Relaxed structures from a DFT study of these cases:
- Al on Ga's site with added H near the interface of amorphous HfO2 on amorphous InGa3Zn2O8
- Al on Ga's site near the interface of amorphous HfO2 on amorphous InGa3Zn2O8

They can include metastable forms and reference structures, such as a clean host or a free molecule. Learned potentials proposed many of the starting structures, and made any amorphous part.

A periodic cell (AlGa29Hf40In10O160Zn20, charge +1, net moment 1 μB), relaxed in r2SCAN:
260
Lattice="11 0 0 0 11 0 0 0 25.96" pbc="T T T"
O 6.278 8.379 0.02
Ga 0.86 4.83 0.189
O 0.623 1.323 0.391
Ga 1.802 9.35 0.557
O 4.515 5.727 0.739
O 4.287 10.975 0.667
O 0.463 8.098 0.865
O 3.436 8.44 0.909
Zn 4.761 1.879 0.978
O 10.269 5.831 0.958
In 9.738 2.417 1.1
O 7.683 9.947 1.319
Zn 7.269 0.834 1.715
O 1.829 5.502 1.672
O 7.177 5.844 1.703
Zn 7.074 7.945 1.776
In 9.8 9.778 1.819
O 1.065 10.367 1.955
Ga 1.41 1.286 2.136
O 6.213 2.604 2.145
Zn 5.7 4.559 2.066
Ga 4.5 9.758 2.093
O 3.163 2.02 2.186
Ga 0.515 6.764 2.273
O 8.986 7.772 2.346
O 0.592 3.025 2.394
O 9.332 0.824 2.466
Ga 8.893 5.594 2.527
In 3.474 6.751 2.457
O 8.889 3.705 2.555
Zn 2.631 3.835 2.706
O 5.235 8.065 2.86
O 5.785 0.046 2.99
O 1.723 7.84 3.159
O 4.245 4.888 3.385
O 3.364 10.15 3.497
Zn 7.544 2.853 3.628
O 10.587 5.794 3.563
Zn 4.064 1.003 3.704
Ga 1.522 9.648 3.736
Ga 0.168 4.065 3.896
O 10.309 9.61 3.983
O 1.175 0.742 4.076
O 8.171 6.026 4.29
In 10.085 0.772 4.498
In 9.052 7.929 4.506
Ga 6.745 10.628 4.485
O 1.902 4.27 4.574
Ga 5.441 7.856 4.719
O 7.093 8.863 4.716
O 8.02 0.957 4.937
O 3.482 6.895 4.885
O 10.241 2.948 5.029
O 6.618 3.52 5.13
Ga 3.474 5.044 5.174
O 3.689 1.952 5.275
Ga 7.217 5.167 5.555
O 1.633 9.316 5.603
O 5.887 6.404 5.723
O 5.876 0.224 6
In 1.908 1.217 6.022
Ga 2.764 8.015 6.137
Zn 5.056 2.888 6.182
O 4.581 8.675 6.368
O 9.739 7.881 6.475
O 10.806 0.305 6.556
Zn 0.018 9.301 6.679
Ga 7.458 1.116 6.762
Ga 10.448 3.378 6.797
O 4.071 4.511 6.86
Ga 4.744 10.365 7.13
O 1.055 2.625 7.32
O 10.549 5.129 7.279
O 7.943 5.174 7.277
O 3.04 0.011 7.415
Zn 5.662 7.203 7.42
O 6.3 2.311 7.596
O 9.079 2.301 7.561
Ga 9.14 6.583 7.633
O 2.042 7.408 7.716
O 8.297 10.748 7.783
Ga 9.92 0.613 8.201
O 7.409 7.623 8.235
Zn 0.945 5.843 8.274
In 7.703 3.602 8.677
O 0.403 9.792 8.659
O 5.764 10.398 8.661
Ga 4.209 4.655 8.796
Ga 7.467 9.397 8.846
O 4.566 6.64 8.906
Ga 2.197 10.322 8.91
Zn 1.77 2.634 9.025
Zn 5.462 1.553 9.197
O 3.786 2.839 9.167
O 10.187 6.813 9.261
Ga 2.865 7.372 9.447
O 6.018 4.603 9.612
O 2.383 5.442 9.593
O 3.467 9.165 9.587
O 1.956 0.765 9.985
O 9.911 1 10.027
Ga 10.733 8.645 9.999
O 7.179 2.033 10.084
O 8.971 9.304 10.099
In 6.371 6.622 10.195
O 8.868 4.212 10.424
O 6.46 8.807 10.485
O 1.353 7.821 10.594
Ga 4.911 9.887 10.608
Al 9.563 5.837 10.673
O 4.859 0.718 10.805
O 1.128 3.151 10.752
Ga 8.318 0.915 11.012
Zn 0.481 0.422 11.136
In 3.301 2.004 11.232
O 8.227 6.827 11.167
Ga 1.826 4.815 11.415
Zn 7.223 3.483 11.536
O 3.537 4.042 11.683
O 10.939 5.355 11.66
Ga 8.006 8.771 11.666
O 0.079 9.588 11.847
O 5.086 6.718 11.862
In 10.269 3.145 12.015
O 7.747 10.646 12.209
O 4.601 9.455 12.38
O 8.335 2.104 12.483
Ga 4.725 5.087 12.522
Ga 1.135 8.04 12.488
O 10.962 1.281 12.802
O 2.102 6.317 12.81
O 2.802 0.927 12.932
O 6.237 4.155 12.953
Zn 5.704 8.077 13.169
O 1.262 3.712 13.315
O 10.597 7.424 13.424
O 7.606 8.206 13.358
Zn 10.365 10.398 13.462
Zn 3.46 10.218 13.633
O 9.693 4.198 13.798
Hf 0.236 5.522 13.861
O 2.135 8.63 14.023
Hf 7.408 0.796 14.086
Hf 1.532 1.926 14.102
O 4.301 5.253 14.368
Zn 8.938 7.45 14.559
O 5.716 2.027 14.681
Hf 3.174 6.927 14.708
O 8.92 10.662 14.732
O 4.92 7.962 14.934
Hf 5.749 4.021 15.028
O 0.545 10.817 15.038
O 8.448 2.124 15.325
O 6.123 10.615 15.258
O 1.65 5.676 15.355
O 2.999 2.429 15.489
O 3.311 10.567 15.531
O 7.337 5.06 15.58
O 10.065 5.946 15.608
O 0.355 2.221 15.741
Hf 9.14 4.072 15.807
Hf 9.929 0.845 16.104
Hf 4.591 1.003 16.101
O 7.943 7.892 16.15
Hf 1.561 9.47 16.156
Hf 6.157 8.866 16.43
O 2.699 7.685 16.588
O 10.988 8.111 16.69
O 5.4 3.926 17.006
Hf 1.813 2.996 17.146
O 10.952 4.128 17.061
Hf 0.679 6.209 17.079
O 5.463 7.174 17.519
O 10.128 10.382 17.494
O 5.932 1.196 17.603
O 8.432 4.267 17.711
Hf 9.131 8.496 17.74
Hf 6.846 5.624 17.79
O 9.502 1.832 17.876
O 3.483 1.88 17.884
O 4.941 9.695 17.94
O 7.49 9.706 17.89
O 2.139 10.104 17.889
O 2.18 4.829 18.008
Hf 3.677 8.073 18.433
O 1.027 1.785 18.551
O 8.228 6.847 18.673
Hf 5.267 2.84 18.791
Hf 10.044 3.646 18.9
O 10.742 5.766 18.905
O 1.646 7.511 18.976
Hf 10.058 0.417 19.249
Hf 6.395 10.934 19.215
Hf 2.66 0.505 19.316
O 6.058 4.77 19.4
O 10.128 8.438 19.541
O 3.832 6.458 19.673
O 6.905 2.09 19.788
Hf 1.772 5.618 19.92
O 4.615 0.927 19.987
O 3.238 9.415 20.09
O 8.351 10.8 20.118
O 0.761 10.787 20.176
O 0.717 3.899 20.323
O 8.84 4.525 20.261
O 4.178 3.436 20.425
Hf 9.454 6.499 20.442
O 9.842 2.082 20.459
Hf 0.962 8.77 20.511
O 6.127 9.741 20.929
O 2.348 1.606 21.13
Hf 4.737 5.316 21.169
Hf 7.611 3.24 21.279
O 0.401 6.788 21.268
O 8.043 7.68 21.314
Hf 0.542 2.287 21.532
O 2.653 5.585 21.744
Hf 8.088 9.623 21.803
Hf 4.358 9.037 21.86
O 10.256 9.461 21.935
Hf 4.2 2 21.99
O 6.634 4.89 21.97
O 5.286 7.171 22.016
O 2.273 8.431 22.153
O 6.218 2.13 22.5
O 9.132 5.71 22.477
O 4.212 10.953 22.519
O 8.698 2.795 22.935
O 4.234 3.96 22.895
Hf 7.228 6.664 22.94
O 0.47 3.466 23.132
Hf 1.622 6.753 23.074
O 0.417 0.923 23.232
O 7.177 8.7 23.487
O 8.651 10.758 23.488
Hf 10.648 10.141 23.739
Hf 9.652 4.362 23.865
O 3.162 1.707 24.021
O 0.326 8.196 23.98
O 4.272 8.912 24.017
Hf 7.095 2.186 24.396
O 3.093 6.346 24.411
O 0.303 5.78 24.518
O 5.784 5.95 24.464
Hf 3.916 10.852 24.555
O 6.061 0.301 24.685
Hf 1.262 2.16 24.668
O 8.456 6.591 24.74
Hf 4.131 4.463 24.777
O 8.018 3.921 25.046
O 1.916 10.29 24.96
Hf 7.484 9.941 25.132
Hf 4.62 7.44 25.35
O 5.418 2.991 25.401
Hf 10.178 7.342 25.396
O 10.661 3.483 25.53
O 2.322 3.807 25.476
O 9.579 9.406 25.501
Zn 7.195 5.472 25.802
O 8.187 1.269 25.906

A periodic cell (AlGa29Hf40In10O160Zn20), relaxed in r2SCAN:
260
Lattice="11 0 0 0 11 0 0 0 25.96" pbc="T T T"
Ga 0.873 4.838 0.192
O 0.618 1.303 0.346
Ga 1.817 9.334 0.542
O 4.512 5.732 0.725
O 4.281 10.978 0.652
O 0.579 7.998 0.79
O 10.269 5.817 0.937
O 3.461 8.451 0.907
Zn 4.76 1.877 0.986
In 9.707 2.449 1.075
O 7.676 9.958 1.329
Zn 7.272 0.853 1.726
O 1.829 5.5 1.68
O 7.167 5.865 1.697
Zn 7.072 7.964 1.783
In 9.772 9.82 1.807
O 1.021 10.342 1.913
Ga 1.373 1.284 2.105
O 6.204 2.617 2.138
Zn 5.704 4.571 2.077
Ga 4.498 9.771 2.094
O 3.136 2.011 2.164
O 0.563 3.027 2.336
Ga 0.491 6.758 2.269
O 9.039 7.778 2.309
O 9.328 0.86 2.442
In 3.456 6.774 2.449
Ga 8.875 5.602 2.523
O 8.857 3.717 2.551
Zn 2.627 3.832 2.66
O 5.227 8.074 2.859
O 5.74 0.064 2.984
O 1.681 7.848 3.161
O 4.227 4.913 3.36
O 10.559 5.776 3.545
O 3.323 10.15 3.468
Zn 7.523 2.856 3.645
Zn 4.006 1.004 3.706
Ga 1.479 9.663 3.717
Ga 0.143 4.05 3.857
O 1.153 0.741 4.035
O 10.269 9.648 3.957
O 8.123 6.077 4.263
In 10.053 0.767 4.48
O 1.883 4.238 4.504
In 9.018 7.976 4.465
Ga 6.7 10.671 4.482
Ga 5.425 7.887 4.72
O 7.073 8.91 4.691
O 7.971 1.028 4.882
O 3.465 6.921 4.859
O 10.231 2.891 4.96
O 6.539 3.583 5.097
Ga 3.408 5.067 5.121
O 3.652 1.933 5.292
Ga 7.163 5.217 5.532
O 1.572 9.343 5.581
O 5.885 6.485 5.787
O 5.843 0.272 5.993
In 1.856 1.217 6.012
Ga 2.731 8.058 6.095
Zn 4.996 2.924 6.193
O 4.533 8.745 6.312
O 9.711 7.921 6.421
O 10.787 0.326 6.551
Ga 7.439 1.197 6.722
Ga 10.431 3.369 6.714
Zn 10.993 9.318 6.731
O 3.963 4.545 6.797
O 10.76 5.152 6.791
Ga 4.683 10.428 7.113
O 8.046 5.164 7.177
O 1.002 2.615 7.331
Ga 9.389 6.409 7.387
O 2.954 10.997 7.406
O 9.047 2.401 7.549
Zn 5.6 7.349 7.455
O 6.284 2.357 7.576
O 1.971 7.468 7.658
O 8.288 10.829 7.686
Zn 0.983 5.778 8.116
Ga 9.903 0.697 8.203
O 7.351 7.706 8.309
O 5.714 10.378 8.629
In 7.618 3.726 8.672
Ga 4.1 4.726 8.712
O 0.268 9.837 8.741
Ga 7.396 9.516 8.821
O 4.466 6.754 8.904
Ga 2.108 10.353 8.927
Zn 1.725 2.644 9.034
O 10.284 6.437 8.997
O 3.724 2.891 9.1
Zn 5.532 1.603 9.205
O 5.871 4.685 9.318
Ga 2.754 7.44 9.402
O 2.331 5.476 9.532
O 3.381 9.211 9.59
O 1.982 0.808 9.992
O 10.044 1.278 9.981
In 6.44 6.596 10.041
O 7.26 2.226 10.126
Ga 10.585 8.858 10.227
O 8.692 10.062 10.151
O 8.234 5.041 10.498
O 6.441 8.771 10.532
Al 9.678 6.081 10.609
O 1.239 7.866 10.583
Ga 4.864 9.877 10.619
O 4.891 0.711 10.743
O 1.194 3.176 10.813
Ga 8.367 0.929 10.901
O 9.259 7.757 10.973
In 3.407 2.088 11.132
Zn 0.522 0.611 11.176
Ga 1.855 4.898 11.371
O 3.566 4.13 11.637
O 10.893 5.3 11.627
Zn 7.437 3.596 11.728
Ga 7.939 9.084 11.678
O 5.533 6.498 11.885
O 0.113 9.757 11.863
In 10.485 3.106 12.206
O 4.451 9.291 12.321
O 7.489 10.887 12.28
O 8.622 2.135 12.379
Ga 4.896 4.957 12.515
Ga 1.172 8.114 12.47
O 2.08 6.367 12.742
O 3.078 1.132 12.926
O 0.252 1.275 13.002
O 6.128 3.731 13.098
Zn 5.722 8.038 13.109
O 7.641 8.189 13.223
O 1.266 3.787 13.405
O 10.689 7.515 13.489
Zn 3.491 10.3 13.547
Zn 10.402 10.488 13.492
O 9.614 4.313 13.755
Hf 0.203 5.585 13.854
O 2.178 8.675 14.011
Hf 7.394 0.87 14.1
Hf 1.892 2.076 14.182
O 4.287 5.289 14.268
Zn 9.023 7.714 14.469
Hf 3.178 6.94 14.637
O 8.871 10.726 14.7
O 4.956 7.911 14.901
O 5.729 1.878 14.975
Hf 5.334 3.829 15.202
O 0.289 10.482 15.186
O 6.192 10.485 15.222
O 8.594 2.183 15.291
O 1.642 5.747 15.3
O 3.061 10.893 15.367
O 3.222 2.943 15.509
O 7.056 4.947 15.63
O 10.046 5.951 15.618
Hf 8.918 4.192 15.709
O 0.748 1.897 15.844
Hf 9.993 0.847 16.094
O 8.063 7.94 16.098
Hf 1.6 9.423 16.147
Hf 4.747 0.584 16.3
Hf 6.206 8.73 16.352
O 2.744 7.663 16.563
O 0.011 8.093 16.798
O 10.993 4.027 16.96
Hf 0.643 6.158 17.029
Hf 1.91 2.988 17.203
O 5.316 3.971 17.204
O 4.755 9.761 17.444
O 9.934 10.4 17.549
O 5.504 7.182 17.578
O 6.075 1.153 17.724
O 8.447 4.284 17.685
Hf 6.798 5.544 17.849
Hf 9.113 8.484 17.791
O 3.543 1.758 17.854
O 9.599 1.846 17.873
O 2.135 10.106 17.889
O 2.177 4.855 17.989
O 7.35 9.564 18.027
Hf 3.687 8.068 18.401
O 1.095 1.782 18.66
O 8.216 6.808 18.677
Hf 10.092 3.647 18.837
Hf 5.303 2.772 18.872
O 10.763 5.755 18.867
O 1.707 7.548 19.028
Hf 2.719 0.47 19.341
Hf 10.182 0.46 19.251
Hf 6.584 10.991 19.355
O 6.141 4.69 19.519
O 3.871 6.406 19.635
O 10.126 8.394 19.581
O 7 2.077 19.859
Hf 1.811 5.641 19.903
O 4.695 0.925 20.014
O 3.487 9.422 20.008
O 8.878 4.5 20.217
O 0.843 10.729 20.183
O 8.485 10.809 20.166
O 0.761 3.926 20.299
O 4.172 3.421 20.442
Hf 9.461 6.461 20.425
O 9.9 2.098 20.468
Hf 0.919 8.736 20.541
O 6.236 9.781 21.01
O 2.391 1.581 21.147
Hf 4.752 5.306 21.188
Hf 7.658 3.291 21.311
O 0.409 6.753 21.276
O 8.095 7.672 21.333
Hf 0.6 2.337 21.517
O 2.684 5.592 21.734
Hf 4.426 9.039 21.85
Hf 8.19 9.609 21.856
Hf 4.223 2.002 22.03
O 6.639 4.891 22.031
O 5.331 7.176 21.996
O 10.329 9.457 21.968
O 2.327 8.423 22.087
O 9.134 5.656 22.433
O 6.237 2.14 22.51
O 4.232 10.95 22.518
O 4.241 3.968 22.91
Hf 7.266 6.66 22.944
O 8.705 2.814 22.972
O 0.483 3.493 23.127
Hf 1.658 6.756 23.069
O 0.457 0.941 23.216
O 7.272 8.686 23.52
O 8.728 10.754 23.522
Hf 10.728 10.159 23.78
Hf 9.652 4.392 23.901
O 3.18 1.702 24.028
O 0.36 8.192 23.966
O 4.296 8.905 24.006
Hf 7.104 2.19 24.409
O 3.124 6.353 24.394
O 0.336 5.781 24.506
O 5.814 5.957 24.469
Hf 3.93 10.841 24.55
O 6.072 0.291 24.669
Hf 1.272 2.183 24.656
O 8.526 6.487 24.704
Hf 4.149 4.476 24.798
O 1.915 10.263 24.933
O 8.051 3.886 25.12
Hf 7.516 9.969 25.164
O 5.425 2.991 25.402
Hf 10.213 7.343 25.391
Hf 4.655 7.448 25.357
O 10.687 3.485 25.524
O 2.342 3.815 25.483
O 9.631 9.398 25.533
Zn 7.211 5.461 25.808
O 8.196 1.237 25.88
O 6.307 8.38 25.955

A periodic cell (AlGa29Hf40In10O160Zn20), relaxed in HSE06:
260
Lattice="11 0 0 0 11 0 0 0 25.96" pbc="T T T"
O 6.257 8.399 0.014
Ga 0.856 4.851 0.165
O 0.638 1.347 0.401
Ga 1.793 9.37 0.566
O 4.5 5.751 0.732
O 4.288 10.989 0.667
O 10.268 5.852 0.934
O 0.465 8.112 0.853
O 3.426 8.462 0.91
Zn 4.763 1.891 0.994
In 9.755 2.437 1.111
O 7.713 9.963 1.293
Zn 7.294 0.847 1.696
O 1.816 5.515 1.651
O 7.177 5.852 1.704
Zn 7.067 7.968 1.782
In 9.78 9.796 1.835
O 1.041 10.377 1.962
O 6.215 2.622 2.141
Zn 5.695 4.581 2.073
Ga 4.493 9.775 2.095
Ga 1.405 1.292 2.151
O 3.152 2.029 2.194
Ga 0.503 6.775 2.256
O 0.59 3.025 2.406
In 3.459 6.765 2.448
O 9.001 7.781 2.362
O 9.347 0.851 2.477
Ga 8.889 5.621 2.535
O 8.905 3.731 2.551
Zn 2.61 3.849 2.699
O 5.209 8.078 2.864
O 5.774 0.05 2.983
O 1.717 7.847 3.139
O 4.218 4.915 3.369
O 10.591 5.794 3.541
O 3.341 10.167 3.481
Zn 7.545 2.884 3.611
Zn 4.048 1.01 3.712
Ga 1.51 9.651 3.736
Ga 0.154 4.071 3.893
O 10.288 9.632 3.985
O 1.169 0.75 4.095
O 8.189 6.047 4.303
In 10.084 0.783 4.508
In 9.038 7.955 4.51
Ga 6.74 10.643 4.47
O 1.889 4.282 4.567
Ga 5.429 7.871 4.716
O 7.082 8.878 4.689
O 8.022 0.949 4.948
O 3.47 6.901 4.887
O 10.247 2.957 5.039
O 6.604 3.567 5.094
Ga 3.454 5.057 5.162
O 3.684 1.955 5.289
Ga 7.218 5.192 5.558
O 1.608 9.292 5.589
O 5.897 6.435 5.722
O 5.863 0.227 5.979
In 1.904 1.243 6.03
Ga 2.755 8.019 6.136
Zn 5.065 2.909 6.173
O 4.567 8.686 6.346
O 9.726 7.895 6.471
O 10.8 0.318 6.567
Zn 0.014 9.315 6.696
Ga 7.438 1.095 6.762
Ga 10.451 3.397 6.804
O 4.07 4.532 6.838
Ga 4.736 10.369 7.117
O 1.049 2.63 7.326
O 10.553 5.145 7.278
O 7.952 5.181 7.272
O 3.026 0.002 7.398
Zn 5.66 7.226 7.423
O 6.321 2.32 7.572
O 9.09 2.33 7.576
Ga 9.135 6.596 7.634
O 2.046 7.416 7.715
O 8.299 10.762 7.789
Ga 9.903 0.652 8.195
O 7.407 7.635 8.235
Zn 0.926 5.879 8.296
O 5.78 10.382 8.612
In 7.696 3.612 8.677
O 0.42 9.791 8.671
Ga 4.213 4.674 8.776
Ga 7.453 9.404 8.849
O 4.555 6.655 8.901
Ga 2.203 10.343 8.915
Zn 1.776 2.666 9.035
Zn 5.487 1.538 9.182
O 3.772 2.881 9.162
O 10.179 6.827 9.261
Ga 2.859 7.389 9.447
O 6.017 4.634 9.567
O 2.374 5.466 9.604
O 3.461 9.179 9.586
O 1.961 0.791 9.984
O 9.905 0.992 10.025
Ga 10.729 8.669 10.012
O 7.191 2.067 10.089
O 8.961 9.309 10.111
In 6.359 6.631 10.2
O 8.861 4.234 10.425
O 6.443 8.821 10.481
O 1.346 7.832 10.599
O 1.065 3.188 10.74
Al 9.551 5.854 10.673
Ga 4.883 9.88 10.666
O 4.851 0.702 10.771
Ga 8.314 0.943 11.01
Zn 0.48 0.454 11.133
O 8.212 6.837 11.147
In 3.345 1.997 11.204
Ga 1.811 4.821 11.407
Zn 7.258 3.501 11.555
O 3.505 4.018 11.7
O 10.924 5.386 11.671
Ga 7.976 8.789 11.665
O 0.097 9.606 11.844
O 5.11 6.663 11.866
In 10.279 3.163 12.032
O 7.719 10.684 12.201
O 4.536 9.38 12.382
O 8.378 2.117 12.486
Ga 4.716 5.051 12.517
Ga 1.142 8.049 12.489
O 0.002 1.301 12.82
O 2.096 6.327 12.81
O 2.831 0.969 12.926
O 6.208 4.098 12.967
Zn 5.7 8.058 13.184
O 1.259 3.744 13.316
O 7.606 8.233 13.347
O 10.606 7.447 13.434
Zn 10.398 10.416 13.464
Zn 3.464 10.231 13.621
O 9.699 4.215 13.803
Hf 0.234 5.548 13.858
O 2.126 8.623 14.046
Hf 7.427 0.797 14.084
Hf 1.575 1.971 14.088
O 4.294 5.244 14.363
Zn 8.923 7.484 14.531
O 5.744 2.021 14.712
Hf 3.18 6.927 14.703
O 8.934 10.678 14.726
Hf 5.727 4.012 15.04
O 4.925 7.937 14.963
O 0.532 10.777 15.063
O 8.491 2.128 15.325
O 6.137 10.614 15.267
O 1.65 5.69 15.35
O 3.045 2.457 15.489
O 3.308 10.584 15.522
O 7.318 5.046 15.591
O 10.07 5.948 15.613
O 0.427 2.18 15.753
Hf 9.13 4.089 15.801
Hf 9.955 0.842 16.101
Hf 4.611 0.985 16.109
Hf 1.583 9.451 16.149
O 7.956 7.894 16.154
Hf 6.164 8.853 16.429
O 2.713 7.673 16.595
O 0.001 8.105 16.714
O 5.408 3.936 17.03
O 10.954 4.108 17.047
Hf 1.833 2.982 17.147
Hf 0.674 6.193 17.071
O 5.485 7.173 17.548
O 10.097 10.378 17.499
O 5.946 1.194 17.614
O 8.443 4.268 17.714
Hf 9.133 8.486 17.743
Hf 6.844 5.606 17.805
O 9.533 1.829 17.877
O 3.498 1.866 17.878
O 4.941 9.694 17.921
O 7.482 9.679 17.906
O 2.159 10.084 17.89
O 2.169 4.824 18.001
Hf 3.684 8.068 18.435
O 1.056 1.769 18.552
O 8.237 6.834 18.679
Hf 5.275 2.825 18.802
Hf 10.058 3.641 18.898
O 10.753 5.754 18.908
O 1.659 7.507 18.988
Hf 10.068 0.414 19.248
Hf 6.401 10.922 19.212
Hf 2.67 0.491 19.31
O 6.083 4.742 19.424
O 10.131 8.422 19.546
O 3.831 6.431 19.661
O 6.908 2.084 19.802
Hf 1.774 5.616 19.914
O 4.621 0.925 19.982
O 3.261 9.406 20.089
O 8.357 10.797 20.111
O 0.773 10.774 20.165
O 0.732 3.889 20.318
O 8.862 4.514 20.273
O 9.877 2.071 20.448
O 4.189 3.432 20.433
Hf 9.455 6.496 20.442
Hf 0.961 8.762 20.508
O 6.135 9.743 20.925
O 2.362 1.59 21.13
Hf 4.727 5.318 21.177
Hf 7.583 3.268 21.278
O 0.404 6.784 21.267
O 8.054 7.682 21.323
Hf 0.563 2.28 21.526
O 2.651 5.591 21.74
Hf 8.093 9.626 21.799
Hf 4.367 9.047 21.866
O 10.262 9.467 21.928
Hf 4.206 2.002 21.997
O 6.622 4.912 21.98
O 5.277 7.179 22.005
O 2.277 8.434 22.139
O 6.216 2.151 22.511
O 9.119 5.719 22.491
O 4.235 10.963 22.53
O 8.691 2.801 22.913
O 4.226 3.965 22.897
Hf 7.22 6.683 22.946
O 0.477 3.456 23.125
Hf 1.626 6.766 23.068
O 0.422 0.929 23.237
O 7.145 8.723 23.462
O 8.659 10.744 23.483
Hf 10.651 10.146 23.733
Hf 9.666 4.348 23.837
O 3.163 1.707 24.021
O 0.341 8.21 23.974
O 4.254 8.924 24.016
Hf 7.095 2.22 24.409
O 3.09 6.356 24.405
O 0.294 5.789 24.496
O 5.774 5.971 24.465
Hf 3.927 10.861 24.564
O 6.083 0.319 24.705
Hf 1.269 2.166 24.674
O 8.434 6.686 24.743
Hf 4.132 4.485 24.774
O 8.012 3.979 24.992
O 1.927 10.312 24.976
Hf 7.488 9.932 25.129
O 5.412 3.015 25.406
Hf 10.184 7.36 25.385
Hf 4.612 7.458 25.359
O 10.661 3.494 25.526
O 2.319 3.822 25.46
O 9.594 9.42 25.487
Zn 7.216 5.52 25.795
O 8.215 1.352 25.9
